Relaxed structures: Pnma LaInO3(100) on P213 ZrOS(110)

1 cell of LaInO3(100) on 1 of ZrOS(110), with [001] along [001]; the film is strained by −0.3% and −1.9% in the plane and +1.1% along its normal. The learned potential PET-MAD placed the film on the substrate, for up to three pairs of terminations. DFT then relaxed up to 6 Å on each side of the interface, with the rest of the substrate held and the rest of the film rigid, and the same atoms of each slab alone.

The interface (14 In, 14 La, 62 O, 20 S and 20 Zr atoms), relaxed in r2SCAN+rVV10:
130
Lattice="5.708 0 0 0 8.0724 0 0 0 53.76" pbc="T T F"
S 5.125 6.307 6.603
S 0.274 2.587 7.096
O 2.346 5.165 7.374
Zr 4.727 0.52 7.622
O 3.213 1.991 7.914
Zr 3.85 4.045 7.934
Zr 1.07 5.971 8.646
O 0.639 8.054 8.643
Zr 1.822 1.511 9.348
O 5.167 4.804 9.311
S 3.314 7.425 9.4
S 2.386 4.021 10.043
S 5.21 2.026 10.65
O 2.308 1.268 11.364
Zr 4.704 4.633 11.357
S 0.479 6.715 11.36
Zr 3.876 0 11.933
O 3.394 6.054 12.125
O 0.54 4.036 12.615
Zr 1.022 2.018 12.807
O 5.168 0.764 13.379
S 3.327 3.367 13.379
Zr 1.832 5.482 13.379
S 2.381 0 14.048
S 5.235 6.054 14.728
Zr 4.686 0.572 15.397
S 0.473 2.687 15.397
O 2.314 5.291 15.397
Zr 3.876 4.036 15.969
O 3.394 2.018 16.161
O 0.54 0 16.651
Zr 1.022 6.054 16.843
Zr 1.832 1.446 17.415
O 5.168 4.8 17.415
S 3.327 7.404 17.415
S 2.381 4.036 18.084
S 5.235 2.018 18.765
O 2.314 1.254 19.433
Zr 4.686 4.609 19.433
S 0.473 6.723 19.433
Zr 3.876 0 20.006
O 3.394 6.054 20.197
O 0.54 4.036 20.688
Zr 1.022 2.022 20.854
O 5.155 0.776 21.432
S 3.331 3.373 21.448
Zr 1.839 5.478 21.494
S 2.361 0.003 22.134
S 5.242 6.091 22.791
Zr 4.644 0.569 23.437
S 0.513 2.667 23.404
O 2.308 5.284 23.531
Zr 3.956 4.084 24.018
O 3.479 2.053 24.247
O 0.426 0.041 24.765
Zr 1.009 6.119 25.002
Zr 1.755 1.484 25.33
O 5.337 4.679 25.372
S 3.282 7.498 25.584
S 2.6 3.965 26.212
O 0.74 1.788 27.07
O 0.656 6.474 27.087
La 5.298 4.274 27.743
In 2.32 6.333 28.363
La 5.207 0.17 28.525
O 2.916 0.282 28.496
In 2.328 2.289 28.481
O 1.64 4.296 28.876
O 4.204 5.882 29.206
O 4.255 2.68 29.252
O 1.24 1.882 30.241
O 1.198 6.742 30.16
O 4.535 0.242 30.965
La 2.245 4.298 31.114
In 5.114 2.261 31.239
In 5.118 6.307 31.238
La 2.216 0.246 31.609
O 5.672 4.294 31.594
O 3.382 5.885 32.446
O 3.391 2.71 32.457
O 0.521 1.802 33.101
O 0.517 6.768 33.104
La 5.04 4.286 33.943
O 2.928 0.25 34
In 2.271 2.268 34.283
In 2.272 6.305 34.282
La 5.211 0.25 34.62
O 1.615 4.286 34.563
O 4.021 2.735 35.462
O 4.025 5.837 35.463
O 1.167 1.802 36.104
O 1.17 6.768 36.108
La 2.356 4.286 36.947
O 4.469 0.25 37.003
In 5.125 2.268 37.286
In 5.125 6.304 37.285
La 2.185 0.25 37.624
O 0.073 4.286 37.567
O 3.374 2.734 38.465
O 3.372 5.837 38.467
O 0.521 1.802 39.108
O 0.517 6.768 39.111
O 2.928 0.25 40.007
La 5.04 4.286 39.95
In 2.271 2.268 40.29
In 2.272 6.305 40.289
La 5.211 0.25 40.628
O 1.615 4.286 40.571
O 4.021 2.735 41.47
O 4.025 5.837 41.47
O 1.167 1.802 42.112
O 1.17 6.768 42.115
La 2.353 4.286 42.912
O 4.508 0.25 43.104
In 5.143 2.285 43.313
In 5.144 6.287 43.313
O 0.073 4.286 43.626
La 2.15 0.25 43.675
O 3.324 2.685 44.363
O 3.325 5.882 44.366
O 0.565 1.799 45.152
O 0.563 6.776 45.153
La 5.061 4.287 46.082
O 2.676 0.248 46.156
In 2.354 2.379 46.228
In 2.355 6.193 46.229
La 4.996 0.251 46.565
O 1.604 4.286 46.642
O 4.209 2.413 47.187
O 4.21 6.16 47.188

The strained slab of Pnma LaInO3(100) alone (14 In, 14 La and 42 O atoms), relaxed in r2SCAN+rVV10:
70
Lattice="5.708 0 0 0 8.0724 0 0 0 33.6" pbc="T T F"
O 0.321 2.12 6.916
O 0.321 6.439 6.918
O 2.925 0.243 7.432
La 5.236 4.279 7.545
In 2.186 2.153 7.856
O 1.893 4.279 7.895
In 2.186 6.405 7.857
La 5.176 0.244 8.006
O 3.968 2.722 8.946
O 3.967 5.835 8.947
O 1.217 1.844 9.715
O 1.217 6.713 9.717
La 2.393 4.279 10.428
O 4.466 0.243 10.458
In 5.108 2.243 10.775
In 5.108 6.315 10.775
O 0.039 4.279 10.949
La 2.188 0.243 11.167
O 3.394 2.741 11.989
O 3.393 5.816 11.989
O 0.514 1.795 12.61
O 0.51 6.76 12.613
O 2.921 0.242 13.509
La 5.033 4.279 13.452
In 2.264 2.26 13.792
In 2.265 6.297 13.79
La 5.204 0.243 14.129
O 1.608 4.279 14.072
O 4.015 2.728 14.971
O 4.018 5.83 14.972
O 1.16 1.794 15.613
O 1.163 6.761 15.617
O 4.462 0.243 16.512
La 2.349 4.279 16.456
In 5.118 2.26 16.795
In 5.118 6.297 16.794
La 2.178 0.243 17.133
O 0.066 4.279 17.076
O 3.367 2.727 17.974
O 3.365 5.83 17.976
O 0.514 1.795 18.617
O 0.51 6.76 18.62
O 2.921 0.242 19.516
La 5.033 4.279 19.459
In 2.264 2.26 19.799
In 2.265 6.297 19.798
La 5.204 0.243 20.137
O 1.608 4.279 20.08
O 4.015 2.728 20.979
O 4.018 5.83 20.979
O 1.16 1.794 21.621
O 1.163 6.761 21.624
La 2.346 4.279 22.421
O 4.502 0.242 22.613
In 5.136 2.278 22.822
In 5.137 6.28 22.822
O 0.066 4.278 23.135
La 2.143 0.243 23.184
O 3.317 2.678 23.872
O 3.318 5.875 23.875
O 0.558 1.792 24.661
O 0.556 6.768 24.662
La 5.054 4.28 25.591
O 2.67 0.241 25.665
In 2.347 2.372 25.737
In 2.349 6.186 25.738
La 4.989 0.244 26.074
O 1.597 4.279 26.151
O 4.202 2.405 26.696
O 4.204 6.153 26.696
